Relaxed structures from a DFT study of the reaction SiH2Cl* → SiH2* + Cl* (decomposition of an adsorbed fragment; the group's Cl moves to a surface Si atom that is three or more bonds from its site, and its Si atom bonds to a surface Si atom that is two bonds from its site) at the two atoms of one dimer (Si-SiH2Cl and Ge-Cl) on otherwise clean Si(001)-2×1

They can include metastable forms and reference structures, such as a clean host or a free molecule. Learned potentials proposed many of the starting structures, and made any amorphous part.

A slab (Cl2GeH34Si112), relaxed in r2SCAN+rVV10 with the first 64 atoms held:
149
Lattice="15.3748 0 0 0 15.3748 0 0 0 25" pbc="T T F"
H 1.922 0.789 6
H 5.766 0.789 6
H 9.609 0.789 6
H 13.453 0.789 6
H 1.922 3.055 6
H 5.766 3.055 6
H 9.609 3.055 6
H 13.453 3.055 6
H 1.922 4.633 6
H 5.766 4.633 6
H 9.609 4.633 6
H 13.453 4.633 6
H 1.922 6.899 6
H 5.766 6.899 6
H 9.609 6.899 6
H 13.453 6.899 6
H 1.922 8.476 6
H 5.766 8.476 6
H 9.609 8.476 6
H 13.453 8.476 6
H 1.922 10.742 6
H 5.766 10.742 6
H 9.609 10.742 6
H 13.453 10.742 6
H 1.922 12.32 6
H 5.766 12.32 6
H 9.609 12.32 6
H 13.453 12.32 6
H 1.922 14.586 6
H 5.766 14.586 6
H 9.609 14.586 6
H 13.453 14.586 6
Si 1.922 1.922 6.968
Si 5.766 1.922 6.968
Si 9.609 1.922 6.968
Si 13.453 1.922 6.968
Si 1.922 5.766 6.968
Si 5.766 5.766 6.968
Si 9.609 5.766 6.968
Si 13.453 5.766 6.968
Si 1.922 9.609 6.968
Si 5.766 9.609 6.968
Si 9.609 9.609 6.968
Si 13.453 9.609 6.968
Si 1.922 13.453 6.968
Si 5.766 13.453 6.968
Si 9.609 13.453 6.968
Si 13.453 13.453 6.968
Si 0 1.922 8.327
Si 3.844 1.922 8.327
Si 7.687 1.922 8.327
Si 11.531 1.922 8.327
Si 0 5.766 8.327
Si 3.844 5.766 8.327
Si 7.687 5.766 8.327
Si 11.531 5.766 8.327
Si 0 9.609 8.327
Si 3.844 9.609 8.327
Si 7.687 9.609 8.327
Si 11.531 9.609 8.327
Si 0 13.453 8.327
Si 3.844 13.453 8.327
Si 7.687 13.453 8.327
Si 11.531 13.453 8.327
Si 3.867 0.003 9.696
Si 7.627 0.004 9.695
Si 11.527 0.007 9.702
Si 15.31 -0.001 9.681
Si 3.898 3.835 9.669
Si 7.665 3.84 9.674
Si 11.606 3.832 9.667
Si 15.367 3.841 9.68
Si 3.859 7.694 9.678
Si 7.637 7.688 9.679
Si 11.575 7.701 9.666
Si 15.324 7.691 9.678
Si 3.904 11.529 9.688
Si 7.667 11.53 9.694
Si 11.566 11.522 9.706
Si 15.347 11.531 9.688
Si 1.956 3.841 10.942
Si 9.646 3.816 10.901
Si 1.898 7.688 10.944
Si 9.615 7.719 10.908
Si 1.944 11.531 10.941
Si 1.888 15.373 10.941
Si 9.562 0.028 10.994
Si 9.608 11.511 10.996
Si 5.775 3.818 11.114
Si 13.49 3.837 11.125
Si 5.737 7.702 11.12
Si 13.443 7.7 11.131
Si 13.421 15.37 11.138
Si 5.747 0.008 11.167
Si 5.793 11.53 11.155
Si 13.467 11.53 11.151
Si 9.716 5.764 12.126
Si 1.914 1.92 12.269
Si 9.538 1.97 12.325
Si 1.945 5.764 12.269
Si 1.91 9.611 12.27
Si 9.586 9.572 12.333
Si 1.912 13.452 12.27
Si 9.59 13.458 12.299
Si 13.46 1.92 12.539
Si 5.743 5.757 12.463
Si 13.509 5.765 12.51
Si 5.772 1.936 12.588
Si 5.756 9.602 12.568
Si 13.442 9.609 12.565
Si 5.759 13.452 12.568
Si 13.442 13.456 12.559
Si 7.861 5.752 13.475
Si 11.472 5.731 13.696
Si 0.103 1.81 13.81
Si 3.727 2.031 13.805
Si 11.419 1.962 13.77
Si 3.766 5.656 13.802
Si 0.131 5.87 13.798
Si 0.099 9.496 13.813
Si 3.724 9.722 13.803
Si 11.401 9.694 13.811
Si 3.724 13.346 13.808
Si 11.414 13.357 13.825
Si 0.097 13.556 13.809
Si 7.78 13.552 13.837
Si 7.774 1.942 13.918
Si 7.746 9.491 13.898
Si 2.842 0.003 14.542
Si 0.995 3.839 14.541
Si 2.862 7.682 14.53
Si 0.982 11.526 14.545
Si 8.694 11.528 14.589
Si 10.486 15.36 14.564
Ge 10.815 7.66 14.944
Si 10.766 3.886 14.959
Si 8.368 4.029 14.988
Si 8.375 7.452 15.007
Si 10.914 11.522 15.241
Si 8.279 0.026 15.257
Si 3.222 3.846 15.263
Si 0.641 7.679 15.264
Si 3.206 11.532 15.27
Si 0.618 15.37 15.269
H 6.164 5.738 16.48
Si 7.656 5.738 16.533
Cl 11.555 3.863 16.878
Cl 11.61 7.629 16.981
H 8.087 5.744 17.958

A slab (Cl2GeH34Si112), relaxed in r2SCAN+rVV10 with the first 64 atoms held:
149
Lattice="15.3748 0 0 0 15.3748 0 0 0 25" pbc="T T F"
H 1.922 0.789 6
H 5.766 0.789 6
H 9.609 0.789 6
H 13.453 0.789 6
H 1.922 3.055 6
H 5.766 3.055 6
H 9.609 3.055 6
H 13.453 3.055 6
H 1.922 4.633 6
H 5.766 4.633 6
H 9.609 4.633 6
H 13.453 4.633 6
H 1.922 6.899 6
H 5.766 6.899 6
H 9.609 6.899 6
H 13.453 6.899 6
H 1.922 8.476 6
H 5.766 8.476 6
H 9.609 8.476 6
H 13.453 8.476 6
H 1.922 10.742 6
H 5.766 10.742 6
H 9.609 10.742 6
H 13.453 10.742 6
H 1.922 12.32 6
H 5.766 12.32 6
H 9.609 12.32 6
H 13.453 12.32 6
H 1.922 14.586 6
H 5.766 14.586 6
H 9.609 14.586 6
H 13.453 14.586 6
Si 1.922 1.922 6.968
Si 5.766 1.922 6.968
Si 9.609 1.922 6.968
Si 13.453 1.922 6.968
Si 1.922 5.766 6.968
Si 5.766 5.766 6.968
Si 9.609 5.766 6.968
Si 13.453 5.766 6.968
Si 1.922 9.609 6.968
Si 5.766 9.609 6.968
Si 9.609 9.609 6.968
Si 13.453 9.609 6.968
Si 1.922 13.453 6.968
Si 5.766 13.453 6.968
Si 9.609 13.453 6.968
Si 13.453 13.453 6.968
Si 0 1.922 8.327
Si 3.844 1.922 8.327
Si 7.687 1.922 8.327
Si 11.531 1.922 8.327
Si 0 5.766 8.327
Si 3.844 5.766 8.327
Si 7.687 5.766 8.327
Si 11.531 5.766 8.327
Si 0 9.609 8.327
Si 3.844 9.609 8.327
Si 7.687 9.609 8.327
Si 11.531 9.609 8.327
Si 0 13.453 8.327
Si 3.844 13.453 8.327
Si 7.687 13.453 8.327
Si 11.531 13.453 8.327
Si 3.872 0.002 9.685
Si 7.636 0.01 9.701
Si 11.542 0.009 9.703
Si 0.002 3.839 9.678
Si 3.883 3.835 9.67
Si 7.648 3.838 9.672
Si 11.608 3.832 9.667
Si 3.847 7.694 9.679
Si 7.622 7.688 9.678
Si 11.578 7.701 9.669
Si 15.331 7.692 9.674
Si 3.893 11.528 9.69
Si 7.661 11.529 9.7
Si 11.57 11.522 9.709
Si 15.352 11.532 9.692
Si 15.325 15.372 9.676
Si 9.637 3.82 10.887
Si 9.607 7.742 10.898
Si 1.903 15.37 10.935
Si 9.583 0.033 11.003
Si 1.95 3.858 10.962
Si 1.892 7.69 10.955
Si 1.939 11.52 10.957
Si 9.609 11.513 10.998
Si 5.76 3.824 11.115
Si 13.496 3.836 11.116
Si 5.725 7.703 11.121
Si 13.452 7.708 11.125
Si 13.438 15.356 11.133
Si 5.747 0.002 11.158
Si 5.783 11.519 11.156
Si 13.47 11.521 11.156
Si 9.671 5.774 12.102
Si 1.922 1.914 12.255
Si 1.948 5.774 12.289
Si 1.915 9.607 12.286
Si 1.916 13.456 12.263
Si 9.592 13.459 12.311
Si 9.533 2 12.351
Si 9.581 9.577 12.351
Si 13.519 1.911 12.518
Si 5.686 5.759 12.468
Si 13.561 5.766 12.487
Si 5.745 1.928 12.57
Si 5.714 9.596 12.576
Si 13.469 9.604 12.578
Si 5.742 13.448 12.558
Si 13.468 13.448 12.564
Si 7.811 5.757 13.458
Si 11.503 5.777 13.622
Si 0.14 1.809 13.814
Si 11.504 1.879 13.79
Si 3.718 2.028 13.805
Si 3.721 5.735 13.817
Si 0.143 5.906 13.831
Si 0.115 9.468 13.839
Si 3.683 9.65 13.809
Si 11.416 9.674 13.815
Si 3.719 13.336 13.812
Si 11.433 13.335 13.827
Si 0.123 13.548 13.812
Si 7.763 13.54 13.824
Si 7.736 1.912 13.908
Si 7.714 9.483 13.89
Si 1.003 3.863 14.523
Si 10.593 3.858 14.505
Si 0.998 11.503 14.532
Si 2.846 15.369 14.546
Si 8.665 11.511 14.586
Si 10.453 15.317 14.552
Ge 10.78 7.637 14.944
Si 8.284 4.008 14.973
Si 8.346 7.444 14.993
Si 3.068 7.694 14.982
Si 3.223 3.867 15.218
Si 3.216 11.504 15.237
Si 10.886 11.505 15.226
Si 8.254 0.011 15.254
Si 0.645 7.685 15.333
Si 0.623 15.365 15.278
Si 7.693 5.742 16.548
H 6.207 5.676 16.562
Cl 4.009 7.738 16.855
Cl 11.558 7.423 16.978
H 8.219 5.719 17.938

A slab (Cl2GeH34Si112), relaxed in r2SCAN+rVV10 with the first 64 atoms held:
149
Lattice="15.3748 0 0 0 15.3748 0 0 0 25" pbc="T T F"
H 1.922 0.789 6
H 5.766 0.789 6
H 9.609 0.789 6
H 13.453 0.789 6
H 1.922 3.055 6
H 5.766 3.055 6
H 9.609 3.055 6
H 13.453 3.055 6
H 1.922 4.633 6
H 5.766 4.633 6
H 9.609 4.633 6
H 13.453 4.633 6
H 1.922 6.899 6
H 5.766 6.899 6
H 9.609 6.899 6
H 13.453 6.899 6
H 1.922 8.476 6
H 5.766 8.476 6
H 9.609 8.476 6
H 13.453 8.476 6
H 1.922 10.742 6
H 5.766 10.742 6
H 9.609 10.742 6
H 13.453 10.742 6
H 1.922 12.32 6
H 5.766 12.32 6
H 9.609 12.32 6
H 13.453 12.32 6
H 1.922 14.586 6
H 5.766 14.586 6
H 9.609 14.586 6
H 13.453 14.586 6
Si 1.922 1.922 6.968
Si 5.766 1.922 6.968
Si 9.609 1.922 6.968
Si 13.453 1.922 6.968
Si 1.922 5.766 6.968
Si 5.766 5.766 6.968
Si 9.609 5.766 6.968
Si 13.453 5.766 6.968
Si 1.922 9.609 6.968
Si 5.766 9.609 6.968
Si 9.609 9.609 6.968
Si 13.453 9.609 6.968
Si 1.922 13.453 6.968
Si 5.766 13.453 6.968
Si 9.609 13.453 6.968
Si 13.453 13.453 6.968
Si 0 1.922 8.327
Si 3.844 1.922 8.327
Si 7.687 1.922 8.327
Si 11.531 1.922 8.327
Si 0 5.766 8.327
Si 3.844 5.766 8.327
Si 7.687 5.766 8.327
Si 11.531 5.766 8.327
Si 0 9.609 8.327
Si 3.844 9.609 8.327
Si 7.687 9.609 8.327
Si 11.531 9.609 8.327
Si 0 13.453 8.327
Si 3.844 13.453 8.327
Si 7.687 13.453 8.327
Si 11.531 13.453 8.327
Si 3.874 0.001 9.693
Si 7.645 0.009 9.707
Si 11.529 0.009 9.709
Si 3.892 3.835 9.664
Si 7.656 3.838 9.668
Si 11.601 3.831 9.666
Si 15.367 3.839 9.676
Si 3.859 7.695 9.674
Si 7.636 7.69 9.678
Si 11.574 7.7 9.666
Si 15.327 7.692 9.674
Si 3.906 11.529 9.688
Si 7.671 11.531 9.699
Si 11.564 11.523 9.709
Si 15.348 11.531 9.693
Si 15.316 15.372 9.68
Si 1.952 3.84 10.941
Si 9.636 3.816 10.895
Si 1.899 7.692 10.941
Si 9.616 7.755 10.91
Si 1.948 11.531 10.943
Si 1.897 15.367 10.939
Si 9.582 0.021 11.031
Si 9.611 11.522 11.006
Si 5.767 3.816 11.108
Si 13.488 3.829 11.116
Si 5.734 7.713 11.116
Si 13.448 7.711 11.121
Si 13.428 15.351 11.137
Si 5.791 11.529 11.154
Si 13.465 11.527 11.154
Si 5.752 15.37 11.165
Si 9.672 5.778 12.093
Si 1.922 1.916 12.261
Si 1.939 5.766 12.262
Si 1.914 9.61 12.274
Si 9.581 9.589 12.35
Si 1.92 13.451 12.275
Si 9.585 13.451 12.343
Si 9.534 2 12.366
Si 5.72 5.76 12.444
Si 13.493 1.908 12.524
Si 13.53 5.765 12.479
Si 5.758 1.929 12.571
Si 5.769 9.605 12.571
Si 13.432 9.606 12.57
Si 5.776 13.445 12.576
Si 13.434 13.446 12.572
Si 7.826 5.769 13.465
Si 11.482 5.774 13.63
Si 0.121 1.799 13.81
Si 11.492 1.859 13.818
Si 3.725 2.023 13.802
Si 3.755 5.661 13.794
Si 0.131 5.874 13.798
Si 0.096 9.495 13.807
Si 3.734 9.723 13.804
Si 11.4 9.716 13.824
Si 3.738 13.339 13.812
Si 7.793 13.467 13.847
Si 0.1 13.551 13.804
Si 7.737 1.912 13.922
Si 7.764 9.56 13.886
Si 11.42 13.286 13.859
Si 0.995 3.838 14.532
Si 10.594 3.847 14.523
Si 2.861 7.69 14.528
Si 0.985 11.522 14.543
Si 2.852 15.365 14.546
Si 10.46 15.284 14.571
Ge 10.775 7.659 14.927
Si 8.279 4.018 14.978
Si 8.336 7.487 14.975
Si 8.46 11.516 15.039
Si 8.249 15.364 15.217
Si 3.22 3.845 15.252
Si 0.638 7.683 15.264
Si 3.207 11.528 15.27
Si 10.88 11.492 15.301
Si 0.625 15.359 15.271
H 6.198 5.726 16.529
Si 7.689 5.782 16.527
Cl 7.549 11.52 16.918
Cl 11.565 7.418 16.96
H 8.178 5.761 17.931
